Relaxed structures from a DFT study of an O vacancy in a stack of amorphous ZrO2 between Pt(111) electrodes

They can include metastable forms and reference structures, such as a clean host or a free molecule. Learned potentials proposed many of the starting structures, and made any amorphous part.

A periodic cell (O89Pt75Zr45), relaxed in r2SCAN:
209
Lattice="10.0476 0 0 0.3865 10.0402 0 0.5247 0.1948 28.5587" pbc="T T T"
Pt 5.531 2.536 0.042
Pt 0.856 3.852 -0.003
Pt 6.269 5.234 0.015
Pt 4.388 7.195 0.014
Pt 8.26 3.211 0.054
Pt 3.579 4.544 0.051
Pt 9.026 5.826 0.108
Pt 5.179 9.898 0.085
Pt 7.055 7.889 0.222
Pt 1.772 0.691 2.218
Pt 1.386 8.07 2.167
Pt 9.112 0.027 2.262
Pt 4.415 1.415 2.3
Pt 7.166 2.083 2.327
Pt 2.494 3.388 2.329
Pt 5.235 4.099 2.312
Pt 3.274 6.063 2.31
Pt 4.089 8.746 2.34
Pt 9.859 2.705 2.359
Pt 7.93 4.74 2.401
Pt 0.614 5.397 2.382
Pt 5.993 6.741 2.409
Pt 8.735 7.401 2.377
Pt 6.797 9.492 2.36
Pt 4.113 2.947 4.542
Pt 2.942 7.603 4.529
Pt 1.032 9.612 4.549
Pt 3.322 0.246 4.565
Pt 6.04 0.952 4.556
Pt 8.753 1.581 4.587
Pt 1.399 2.232 4.576
Pt 6.846 3.605 4.619
Pt 2.185 4.917 4.644
Pt 4.901 5.612 4.584
Pt 10.339 6.962 4.633
Pt 5.686 8.298 4.591
Pt 8.4 8.976 4.565
Pt 9.548 4.268 4.651
Pt 7.663 6.281 4.657
Pt 7.643 0.494 6.829
Pt 2.981 1.77 6.802
Pt 5.705 2.476 6.798
Pt 3.799 4.47 6.839
Pt 6.519 5.144 6.847
Pt 4.55 7.178 6.788
Pt 7.279 7.855 6.811
Pt 2.574 9.167 6.847
Pt 5.309 9.857 6.784
Pt 0.291 1.131 6.887
Pt 8.441 3.137 6.916
Pt 1.084 3.771 6.906
Pt 1.87 6.496 6.887
Pt 9.925 8.488 6.899
Pt 9.247 5.791 6.984
Pt 4.573 1.331 9.098
Pt 2.703 3.275 9.133
Pt 5.379 3.994 9.143
Pt 3.514 6.089 9.1
Pt 6.144 6.738 9.055
Pt 1.457 8.089 9.14
Pt 4.187 8.77 9.113
Pt 6.856 9.397 9.096
Pt 7.231 2.012 9.191
Pt 8.023 4.668 9.243
Pt 0.783 5.328 9.213
Pt 8.757 7.357 9.249
Pt 9.541 10.063 9.157
Pt 1.855 0.7 9.311
Pt 9.982 2.679 9.286
O 1.363 5.059 11.215
O 3.849 6.212 11.21
O 1.307 8.043 11.153
O 10.029 2.699 11.547
O 8.343 6.887 11.488
Zr 3.229 4.189 11.622
Zr 9.449 5.021 11.706
Zr 6.044 6.195 11.665
O 9.223 0.221 11.857
Zr 7.991 1.868 11.88
Zr 1.229 0.953 11.969
O 6.033 1.341 12.045
Zr 3.129 7.996 12.064
O 3.577 9.951 12.096
O 5.205 4.345 12.207
O 7.842 3.949 12.347
O 2.83 2.306 12.523
Zr 9.58 8.258 12.521
O 5.328 7.883 12.59
Zr 4.622 0.827 13.256
O 10.184 6.317 13.272
O 1.464 9.139 13.28
O 2.655 4.603 13.613
O 6.646 5.944 13.573
O 7.75 1.961 13.945
Zr 6.368 3.858 13.943
O 3.236 7.112 13.891
O 0.769 1.671 14.136
O 8.683 8.783 14.143
O 4.741 2.624 14.399
Zr 2.446 2.844 14.603
Zr 5.354 7.255 14.619
Zr 1.613 6.073 14.672
O 3.08 0.698 14.83
O 5.873 9.591 14.814
O 0.706 4.025 15.248
Zr 1.657 9.739 15.211
O 7.914 4.091 15.336
Zr 9.164 2.446 15.382
O 5.333 5.234 15.535
O 1.396 7.827 15.838
O 9.587 0.364 15.95
O 7.013 7.348 15.853
Zr 7.884 9.304 15.948
O 4.212 7.93 16.282
O 2.568 5.531 16.429
Zr 4.679 9.951 16.531
O 2.697 3.031 16.725
Zr 7.412 5.548 16.688
O 7.485 1.21 16.876
O 9.387 5.729 17.033
O 2.687 10.038 17.136
Zr 4.33 4.368 17.154
O 9.773 2.614 17.342
Zr 0.888 4.425 17.424
O 8.889 8.656 17.523
O 6.289 3.955 17.552
Zr 2.599 7.522 17.626
O 4.634 1.524 17.654
O 6.177 9.125 17.727
Zr 9.493 0.495 18.11
O 4.269 6.019 18.351
O 1.341 6.234 18.458
Zr 6.505 2.034 18.597
O 7.436 6.478 18.563
Zr 2.7 1.87 18.655
O 0.972 8.712 18.747
Zr 9.577 7.185 18.85
O 1.605 3.587 19.122
Zr 5.599 7.74 19.085
O 4.189 3.405 19.166
O 3.651 8.337 19.212
O 0.959 1.036 19.307
O 8.086 0.699 19.487
O 7.35 3.312 19.911
O 9.55 5.267 19.85
O 3.239 0.839 20.329
O 5.773 1.216 20.301
Zr 7.601 5.137 20.346
O 5.829 6.057 20.344
Zr 4.156 5.017 20.39
Zr 2.015 9.387 20.528
O 8.566 8.031 20.574
O 5.953 8.613 20.922
O 2.382 5.55 20.962
Zr 0.88 4.173 21.056
Zr 7.529 9.888 21.144
O 0.966 7.688 21.266
Zr 4.35 1.794 21.735
O 2.212 2.809 21.78
O 0.588 0.325 21.93
O 4.893 3.766 21.91
O 3.271 8.72 22.079
O 8.065 5.641 22.238
O 4.367 6.438 22.2
O 9.685 3.118 22.319
Zr 9.345 7.355 22.478
O 5.905 0.658 22.699
O 10.563 5.525 22.688
Zr 2.318 6.782 22.709
Zr 5.061 8.351 22.821
O 8.148 8.999 23.043
Zr 1.071 1.708 23.156
O 3.294 1.36 23.519
Zr 5.077 5.074 23.587
Zr 8.969 4.364 23.817
O 2.938 5.021 23.828
O 0.948 7.911 23.85
O 6.845 4.065 24.039
O 5.961 6.867 24.091
O 8.928 1.333 24.203
O 3.55 7.646 24.462
O 9.011 6.278 24.566
O 5.416 9.408 24.633
Zr 7.099 0.267 24.653
O 0.849 3.368 24.828
O 1.366 0.58 25.138
Zr 3.75 0.95 25.408
O 5.722 1.783 25.37
Zr 1.861 8.452 25.526
O 4.683 4.614 25.566
Zr 2.527 4.471 25.702
O 8.553 3.612 25.843
O 7.293 8.513 25.847
Zr 5.319 7.692 25.86
Zr 9.758 1.863 25.989
Zr 6.497 3.639 26.052
Zr 8.574 7.031 26.296
O 3.127 2.579 26.403
O 2.114 6.387 26.362
O 8.051 0.85 26.485
O 6.799 5.86 26.506
O 10.1 8.427 26.48
O 3.662 9.204 26.461
Pt 2.178 6.663 28.45
Pt 7.961 0.725 28.528
Pt 0.66 1.397 28.543
Pt 3.338 2.116 28.462
Pt 10.332 8.73 28.529
Pt 3.055 9.418 28.468

A periodic cell (O89Pt75Zr45), relaxed in r2SCAN:
209
Lattice="10.0476 0 0 0.3865 10.0402 0 0.5247 0.1948 28.5587" pbc="T T T"
Pt 5.528 2.536 0.048
Pt 0.852 3.852 0
Pt 6.265 5.235 0.016
Pt 4.385 7.194 0.015
Pt 8.257 3.212 0.056
Pt 3.574 4.544 0.053
Pt 9.022 5.827 0.109
Pt 5.176 9.897 0.088
Pt 7.051 7.889 0.223
Pt 1.764 0.692 2.221
Pt 1.378 8.072 2.167
Pt 9.104 0.028 2.264
Pt 4.406 1.416 2.302
Pt 7.158 2.084 2.33
Pt 2.486 3.389 2.331
Pt 5.227 4.101 2.314
Pt 3.266 6.064 2.311
Pt 4.081 8.747 2.341
Pt 9.851 2.706 2.362
Pt 7.922 4.742 2.402
Pt 0.606 5.397 2.385
Pt 5.985 6.743 2.41
Pt 8.728 7.402 2.378
Pt 6.79 9.492 2.362
Pt 4.104 2.949 4.544
Pt 2.933 7.604 4.53
Pt 3.313 0.248 4.567
Pt 6.031 0.954 4.559
Pt 8.744 1.582 4.59
Pt 1.39 2.233 4.579
Pt 6.837 3.607 4.62
Pt 2.175 4.919 4.647
Pt 4.892 5.614 4.586
Pt 10.33 6.964 4.634
Pt 5.677 8.3 4.593
Pt 8.391 8.977 4.566
Pt 1.023 9.613 4.551
Pt 9.539 4.27 4.655
Pt 7.654 6.283 4.658
Pt 7.636 0.495 6.832
Pt 2.974 1.771 6.804
Pt 5.699 2.478 6.801
Pt 3.792 4.472 6.841
Pt 6.513 5.147 6.849
Pt 4.544 7.179 6.79
Pt 7.272 7.857 6.813
Pt 2.567 9.168 6.849
Pt 5.302 9.859 6.786
Pt 0.283 1.132 6.89
Pt 8.433 3.139 6.919
Pt 1.076 3.772 6.909
Pt 1.863 6.497 6.889
Pt 9.918 8.49 6.901
Pt 9.24 5.793 6.987
Pt 4.57 1.332 9.1
Pt 2.7 3.277 9.134
Pt 5.376 3.995 9.145
Pt 3.513 6.09 9.103
Pt 6.141 6.739 9.058
Pt 1.455 8.09 9.142
Pt 4.185 8.771 9.115
Pt 6.853 9.397 9.099
Pt 7.227 2.013 9.194
Pt 8.02 4.669 9.246
Pt 0.782 5.329 9.216
Pt 9.538 10.064 9.16
Pt 1.852 0.701 9.311
Pt 9.981 2.68 9.291
Pt 8.755 7.358 9.252
O 1.363 5.059 11.217
O 3.848 6.212 11.213
O 1.308 8.044 11.155
O 10.03 2.697 11.547
O 8.342 6.887 11.492
Zr 3.23 4.189 11.625
Zr 9.449 5.021 11.709
Zr 6.046 6.195 11.667
O 9.225 0.219 11.86
Zr 7.992 1.867 11.883
Zr 1.231 0.951 11.972
O 6.035 1.338 12.047
Zr 3.129 7.995 12.068
O 3.578 9.951 12.097
O 5.207 4.345 12.208
O 7.843 3.948 12.35
O 2.831 2.305 12.524
Zr 9.581 8.258 12.523
O 5.329 7.883 12.592
Zr 4.624 0.825 13.258
O 10.186 6.316 13.274
O 1.466 9.138 13.283
O 2.656 4.602 13.615
O 6.647 5.943 13.576
O 7.751 1.96 13.947
Zr 6.37 3.858 13.946
O 3.238 7.111 13.895
O 0.771 1.671 14.138
O 8.685 8.781 14.146
O 4.743 2.623 14.4
Zr 2.447 2.843 14.605
Zr 5.356 7.255 14.622
Zr 1.615 6.072 14.675
O 3.082 0.697 14.832
O 5.874 9.59 14.816
O 0.708 4.025 15.25
Zr 1.66 9.737 15.215
O 7.916 4.09 15.339
Zr 9.166 2.445 15.384
O 5.335 5.232 15.538
O 1.4 7.826 15.841
O 7.015 7.347 15.856
O 9.589 0.362 15.952
Zr 7.886 9.303 15.951
O 4.215 7.929 16.286
O 2.572 5.53 16.432
Zr 4.682 9.952 16.533
O 2.698 3.03 16.727
Zr 7.414 5.547 16.692
O 7.489 1.21 16.877
O 9.389 5.728 17.037
O 2.69 10.036 17.139
Zr 4.333 4.365 17.157
O 9.776 2.612 17.343
Zr 0.891 4.424 17.426
O 8.892 8.655 17.526
O 6.292 3.954 17.556
Zr 2.603 7.52 17.629
O 4.636 1.528 17.653
O 6.18 9.127 17.73
Zr 9.498 0.494 18.112
O 4.273 6.017 18.354
O 1.344 6.232 18.461
Zr 6.509 2.032 18.598
O 7.438 6.478 18.567
Zr 2.703 1.87 18.661
O 0.976 8.711 18.75
Zr 9.58 7.185 18.855
O 1.605 3.586 19.124
Zr 5.605 7.744 19.09
O 4.19 3.404 19.172
O 3.656 8.333 19.216
O 0.962 1.035 19.31
O 8.091 0.701 19.489
O 7.349 3.311 19.914
O 9.55 5.268 19.856
O 3.242 0.837 20.334
O 5.773 1.21 20.297
Zr 7.601 5.136 20.349
Zr 4.158 5.02 20.391
O 5.831 6.062 20.351
Zr 2.018 9.386 20.532
O 8.567 8.033 20.577
O 5.955 8.621 20.932
O 2.383 5.549 20.965
Zr 0.882 4.171 21.057
Zr 7.535 9.896 21.149
O 0.966 7.686 21.268
Zr 4.359 1.798 21.736
O 2.215 2.81 21.781
O 0.589 0.324 21.933
O 4.898 3.769 21.91
O 3.27 8.713 22.082
O 8.065 5.64 22.242
O 4.367 6.432 22.206
O 9.688 3.117 22.321
Zr 9.344 7.354 22.48
O 5.939 0.698 22.705
O 10.564 5.524 22.691
Zr 2.316 6.778 22.714
Zr 5.061 8.337 22.821
O 8.144 8.995 23.047
Zr 1.076 1.708 23.157
O 3.301 1.359 23.515
Zr 5.078 5.067 23.593
Zr 8.971 4.362 23.82
O 2.938 5.018 23.833
O 0.947 7.91 23.853
O 6.847 4.061 24.044
O 5.96 6.86 24.096
O 8.933 1.33 24.204
O 3.55 7.642 24.466
Zr 7.101 0.272 24.648
O 9.012 6.276 24.57
O 5.417 9.407 24.62
O 0.851 3.366 24.83
O 1.372 0.578 25.136
Zr 3.753 0.95 25.407
O 5.721 1.782 25.379
Zr 1.864 8.451 25.527
O 4.684 4.604 25.57
Zr 2.528 4.468 25.706
O 8.556 3.61 25.846
O 7.291 8.517 25.846
Zr 5.323 7.695 25.862
Zr 9.761 1.861 25.991
Zr 6.501 3.636 26.057
Zr 8.575 7.034 26.297
O 3.123 2.574 26.405
O 2.11 6.385 26.364
O 8.051 0.855 26.486
O 6.798 5.861 26.508
O 10.1 8.431 26.479
O 3.667 9.205 26.46
Pt 2.175 6.664 28.45
Pt 7.959 0.725 28.529
Pt 0.657 1.397 28.546
Pt 3.335 2.115 28.464
Pt 10.329 8.73 28.528
Pt 3.052 9.417 28.467

A periodic cell (O90Pt75Zr45), relaxed in r2SCAN:
210
Lattice="10.0476 0 0 0.3865 10.0402 0 0.5247 0.1948 28.5587" pbc="T T T"
Pt 0.122 1.217 0.003
Pt 6.271 5.257 0.037
Pt 4.395 7.218 0.028
Pt 9.807 8.549 0.002
Pt 5.539 2.559 0.058
Pt 8.262 3.222 0.093
Pt 0.854 3.863 0.051
Pt 3.585 4.56 0.076
Pt 5.178 9.917 0.115
Pt 9.013 5.851 0.151
Pt 7.06 7.917 0.253
Pt 1.752 0.719 2.233
Pt 1.357 8.107 2.186
Pt 9.088 0.062 2.317
Pt 4.403 1.438 2.317
Pt 5.214 4.122 2.334
Pt 3.245 6.095 2.318
Pt 7.145 2.102 2.378
Pt 9.831 2.733 2.398
Pt 2.478 3.413 2.351
Pt 7.899 4.776 2.428
Pt 0.585 5.43 2.408
Pt 5.965 6.775 2.44
Pt 8.705 7.449 2.438
Pt 4.065 8.774 2.357
Pt 6.781 9.515 2.415
Pt 2.899 7.638 4.537
Pt 3.309 0.266 4.585
Pt 6.028 0.975 4.625
Pt 1.361 2.255 4.588
Pt 4.085 2.966 4.561
Pt 6.807 3.656 4.643
Pt 4.849 5.646 4.6
Pt 5.658 8.337 4.645
Pt 0.999 9.651 4.596
Pt 8.717 1.608 4.671
Pt 9.49 4.319 4.675
Pt 2.132 4.951 4.651
Pt 7.607 6.359 4.714
Pt 10.287 7.023 4.668
Pt 8.366 9.025 4.69
Pt 2.945 1.79 6.795
Pt 5.666 2.526 6.83
Pt 3.737 4.506 6.842
Pt 4.491 7.212 6.801
Pt 1.006 3.792 6.897
Pt 6.458 5.199 6.869
Pt 1.798 6.52 6.886
Pt 2.53 9.189 6.861
Pt 5.304 9.898 6.868
Pt 7.603 0.525 7.021
Pt 0.233 1.154 6.961
Pt 8.377 3.178 6.951
Pt 9.172 5.849 7.006
Pt 7.218 7.944 6.96
Pt 9.87 8.543 7.026
Pt 4.495 1.395 9.134
Pt 2.622 3.314 9.09
Pt 3.424 6.123 9.107
Pt 6.051 6.768 9.073
Pt 4.127 8.811 9.102
Pt 5.294 4.042 9.174
Pt 0.687 5.317 9.203
Pt 1.407 8.073 9.167
Pt 1.812 0.735 9.27
Pt 7.151 2.102 9.257
Pt 9.892 2.679 9.337
Pt 7.945 4.682 9.278
Pt 8.67 7.344 9.338
Pt 6.804 9.501 9.428
Pt 9.517 10.074 9.368
O 1.217 4.982 11.18
O 3.751 6.35 11.217
O 1.282 7.843 11.169
O 8.256 6.824 11.444
O 9.297 0.124 11.533
O 9.871 2.645 11.568
Zr 3.132 4.295 11.603
O 6.903 10.048 11.612
Zr 5.926 6.343 11.671
Zr 9.327 4.892 11.815
O 3.568 10.039 11.95
Zr 1.221 1.068 12.089
Zr 7.815 1.683 12.086
Zr 3.04 8.081 12.143
O 5.133 4.506 12.158
Zr 9.573 8.204 12.359
O 2.694 2.487 12.464
O 7.822 3.776 12.56
O 5.25 8.068 12.667
Zr 4.983 0.282 12.937
O 5.864 2.06 13.039
O 10.13 6.245 13.239
O 1.462 9.222 13.217
O 6.606 6.029 13.521
O 2.623 4.733 13.571
O 8.239 1.297 13.956
Zr 6.14 3.984 13.958
O 3.195 7.218 13.951
O 8.855 8.618 14.079
O 0.926 1.613 14.175
Zr 2.528 2.935 14.583
O 3.358 0.658 14.655
Zr 1.555 6.099 14.699
Zr 5.417 7.338 14.747
O 6.088 9.524 14.817
O 4.51 3.236 15.072
O 0.703 3.999 15.192
Zr 1.885 9.742 15.197
O 7.786 3.901 15.265
Zr 9.204 2.383 15.38
O 5.472 5.444 15.642
Zr 8.093 9.306 15.793
O 7.143 7.387 15.871
O 1.482 7.851 15.875
O 9.793 0.291 15.97
O 4.287 8.059 16.318
O 2.617 5.465 16.367
Zr 4.843 10.119 16.481
Zr 7.459 5.509 16.647
O 7.601 1.186 16.783
O 2.541 2.978 16.787
O 9.449 5.697 16.926
Zr 4.405 4.159 17.017
O 2.477 0.153 17.106
O 9.779 2.573 17.334
Zr 0.932 4.359 17.4
O 4.74 1.761 17.539
O 8.931 8.656 17.496
O 6.363 3.951 17.576
Zr 2.683 7.428 17.631
O 6.164 9.282 17.83
Zr 9.566 0.441 18.079
O 4.335 6.016 18.273
O 1.376 6.167 18.427
O 7.487 6.461 18.512
Zr 2.696 1.879 18.645
Zr 6.64 2.017 18.554
O 1.057 8.664 18.704
Zr 9.619 7.17 18.793
Zr 5.629 7.735 19.004
O 4.089 3.455 19.142
O 1.499 3.527 19.156
O 1.004 0.976 19.311
O 3.658 8.244 19.271
O 8.136 0.673 19.449
O 7.483 3.299 19.868
O 9.573 5.335 19.888
O 3.304 0.812 20.306
O 5.829 1.277 20.261
Zr 4.159 5.089 20.282
Zr 7.62 5.137 20.317
O 5.869 6.087 20.324
O 8.623 8.045 20.541
Zr 2.079 9.362 20.507
O 5.982 8.629 20.872
O 2.395 5.532 20.98
Zr 0.894 4.17 21.053
Zr 7.546 9.895 21.098
O 1.021 7.692 21.274
Zr 4.379 1.823 21.691
O 2.227 2.79 21.758
O 4.916 3.804 21.833
O 0.64 0.312 21.927
O 3.309 8.745 22.124
O 8.074 5.643 22.228
O 4.38 6.458 22.181
O 9.714 3.118 22.347
Zr 9.363 7.36 22.436
O 5.926 0.673 22.669
O 10.568 5.543 22.706
Zr 2.337 6.786 22.713
Zr 5.115 8.348 22.765
O 8.133 8.983 23.017
Zr 1.108 1.701 23.133
O 3.329 1.418 23.518
Zr 5.081 5.064 23.536
Zr 8.983 4.389 23.807
O 2.955 5.002 23.81
O 0.956 7.92 23.858
O 6.853 4.06 24.025
O 5.968 6.856 24.079
O 8.929 1.294 24.214
O 3.547 7.597 24.506
Zr 7.1 0.259 24.63
O 9.008 6.296 24.578
O 5.403 9.401 24.6
O 0.872 3.368 24.854
O 1.395 0.575 25.136
Zr 3.753 0.953 25.388
O 5.733 1.772 25.369
O 4.702 4.609 25.542
Zr 1.863 8.45 25.526
Zr 2.546 4.463 25.686
O 8.561 3.607 25.83
Zr 5.295 7.681 25.824
O 7.283 8.523 25.841
Zr 9.76 1.856 25.973
Zr 6.503 3.632 26.021
Zr 8.562 7.05 26.294
O 3.15 2.578 26.427
O 2.097 6.36 26.387
O 8.05 0.86 26.504
O 6.81 5.853 26.53
O 10.11 8.426 26.515
O 3.671 9.21 26.469
Pt 7.96 0.746 28.547
Pt 3.336 2.128 28.475
Pt 2.179 6.667 28.461
Pt 3.051 9.429 28.475

A periodic cell (O89Pt75Zr45), relaxed in HSE06:
209
Lattice="10.0476 0 0 0.3865 10.0402 0 0.5247 0.1948 28.5587" pbc="T T T"
Pt 5.509 2.567 0.038
Pt 0.806 3.864 0.031
Pt 6.214 5.247 0.013
Pt 4.354 7.203 0.008
Pt 8.231 3.225 0.106
Pt 3.51 4.57 0.077
Pt 5.146 9.904 0.106
Pt 9.003 5.835 0.159
Pt 7.036 7.873 0.283
Pt 1.375 8.039 2.143
Pt 1.76 0.653 2.169
Pt 4.377 1.442 2.255
Pt 7.121 2.106 2.343
Pt 2.444 3.364 2.327
Pt 5.207 4.126 2.301
Pt 3.253 6.053 2.308
Pt 4.074 8.738 2.321
Pt 6.758 9.519 2.341
Pt 9.475 10.043 2.273
Pt 9.825 2.669 2.391
Pt 5.961 6.736 2.424
Pt 8.731 7.397 2.419
Pt 7.918 4.761 2.463
Pt 0.614 5.374 2.45
Pt 3.315 0.229 4.514
Pt 6.016 0.941 4.516
Pt 4.125 2.903 4.503
Pt 2.989 7.564 4.503
Pt 1.031 9.61 4.54
Pt 8.718 1.592 4.603
Pt 1.383 2.218 4.569
Pt 6.86 3.599 4.638
Pt 4.959 5.575 4.58
Pt 5.716 8.266 4.581
Pt 8.384 8.991 4.561
Pt 9.57 4.266 4.714
Pt 2.228 4.88 4.669
Pt 7.716 6.27 4.718
Pt 10.376 6.98 4.682
Pt 5.353 9.829 6.714
Pt 7.678 0.503 6.807
Pt 2.982 1.734 6.765
Pt 5.757 2.436 6.76
Pt 3.871 4.415 6.806
Pt 4.637 7.107 6.764
Pt 7.34 7.821 6.822
Pt 2.595 9.143 6.8
Pt 0.288 1.143 6.884
Pt 1.148 3.773 6.947
Pt 6.612 5.088 6.881
Pt 1.946 6.494 6.894
Pt 9.942 8.483 6.925
Pt 8.511 3.161 6.965
Pt 9.337 5.79 7.068
Pt 4.615 1.292 9.025
Pt 4.238 8.742 9.02
Pt 6.919 9.369 9.039
Pt 2.777 3.255 9.127
Pt 5.427 3.96 9.117
Pt 3.548 6.084 9.093
Pt 6.182 6.706 9.059
Pt 9.596 10.018 9.144
Pt 7.277 1.983 9.165
Pt 1.485 8.058 9.157
Pt 1.895 0.672 9.261
Pt 10.042 2.656 9.335
Pt 8.063 4.627 9.308
Pt 0.822 5.307 9.267
Pt 8.787 7.289 9.333
O 1.361 8.139 11.142
O 1.372 5.05 11.233
O 3.85 6.19 11.176
O 8.434 6.938 11.44
O 10.065 2.655 11.468
Zr 3.226 4.165 11.619
Zr 5.996 6.155 11.637
Zr 9.457 5.061 11.704
O 9.251 0.239 11.903
Zr 1.261 0.912 11.921
Zr 8.018 1.868 11.881
O 6.08 1.305 12.077
Zr 3.163 7.99 12.06
O 3.609 9.937 12.104
O 5.202 4.317 12.187
O 7.902 3.942 12.362
O 2.82 2.288 12.517
O 5.321 7.839 12.578
Zr 9.627 8.291 12.553
Zr 4.64 0.836 13.264
O 10.205 6.337 13.27
O 1.494 9.135 13.283
O 6.636 5.915 13.532
O 2.66 4.575 13.609
O 7.78 1.99 13.942
Zr 6.396 3.853 13.932
O 3.246 7.083 13.861
O 0.782 1.673 14.148
O 8.705 8.79 14.157
O 4.759 2.622 14.367
Zr 2.456 2.828 14.599
Zr 5.366 7.229 14.612
Zr 1.643 6.069 14.651
O 3.088 0.708 14.839
O 5.867 9.581 14.819
Zr 1.646 9.753 15.211
O 0.719 4.022 15.254
O 7.907 4.091 15.344
Zr 9.19 2.459 15.377
O 5.336 5.242 15.531
O 7.029 7.317 15.822
O 1.398 7.822 15.798
O 9.583 0.383 15.964
Zr 7.87 9.286 15.955
O 4.208 7.901 16.253
O 2.552 5.54 16.425
Zr 4.665 9.912 16.536
O 2.721 3.039 16.729
Zr 7.391 5.527 16.698
O 7.457 1.166 16.919
O 9.352 5.691 17.076
O 2.671 9.94 17.083
Zr 4.306 4.417 17.161
O 9.757 2.627 17.328
Zr 0.877 4.434 17.42
O 6.242 3.938 17.524
O 8.881 8.65 17.514
Zr 2.574 7.55 17.599
O 4.598 1.446 17.723
O 6.156 9.059 17.701
Zr 9.454 0.493 18.114
O 4.241 6.047 18.363
O 1.313 6.258 18.427
Zr 6.486 2.04 18.611
O 7.415 6.471 18.571
Zr 2.701 1.907 18.666
Zr 9.558 7.185 18.843
O 0.931 8.717 18.77
O 4.157 3.447 19.143
O 1.567 3.605 19.129
Zr 5.558 7.722 19.081
O 0.976 1.024 19.24
O 3.631 8.376 19.171
O 8.056 0.694 19.499
O 7.352 3.364 19.857
O 9.542 5.319 19.9
O 3.218 0.885 20.345
O 5.781 1.277 20.344
O 5.803 6.039 20.339
Zr 4.138 5.015 20.42
Zr 7.594 5.168 20.358
Zr 2.008 9.411 20.521
O 8.565 8.032 20.586
O 5.937 8.588 20.899
O 2.373 5.574 20.979
Zr 0.872 4.214 21.08
Zr 7.483 9.857 21.143
O 0.971 7.738 21.304
Zr 4.32 1.79 21.756
O 2.192 2.846 21.8
O 0.627 0.384 21.916
O 4.854 3.771 21.931
O 3.279 8.747 22.058
O 4.355 6.461 22.211
O 8.057 5.672 22.253
O 9.688 3.16 22.358
Zr 9.344 7.384 22.483
O 5.76 0.513 22.671
O 10.549 5.569 22.696
Zr 2.311 6.828 22.719
Zr 5.04 8.4 22.842
O 8.137 9.033 23.032
Zr 1.067 1.746 23.166
O 3.271 1.407 23.557
Zr 5.046 5.103 23.598
Zr 8.941 4.417 23.823
O 2.918 5.086 23.864
O 0.929 7.928 23.868
O 6.819 4.119 24.041
O 5.899 6.899 24.124
O 8.894 1.312 24.235
O 3.516 7.723 24.451
O 9 6.297 24.608
Zr 7.092 0.258 24.709
O 5.402 9.432 24.693
O 0.852 3.378 24.863
O 1.343 0.594 25.148
Zr 3.734 0.971 25.429
O 5.728 1.789 25.351
Zr 1.832 8.479 25.533
O 4.665 4.594 25.554
Zr 2.518 4.493 25.717
O 8.523 3.604 25.802
Zr 5.298 7.734 25.878
O 7.286 8.505 25.856
Zr 9.724 1.882 25.986
Zr 6.482 3.654 26.038
Zr 8.548 7.029 26.339
O 3.129 2.596 26.429
O 2.113 6.397 26.382
O 8.037 0.849 26.516
O 6.792 5.848 26.538
O 10.081 8.415 26.504
O 3.628 9.224 26.471
Pt 3.297 2.159 28.431
Pt 2.145 6.71 28.423
Pt 3.047 9.47 28.425
Pt 7.93 0.729 28.528
Pt 10.323 8.727 28.51
Pt 0.604 1.407 28.552
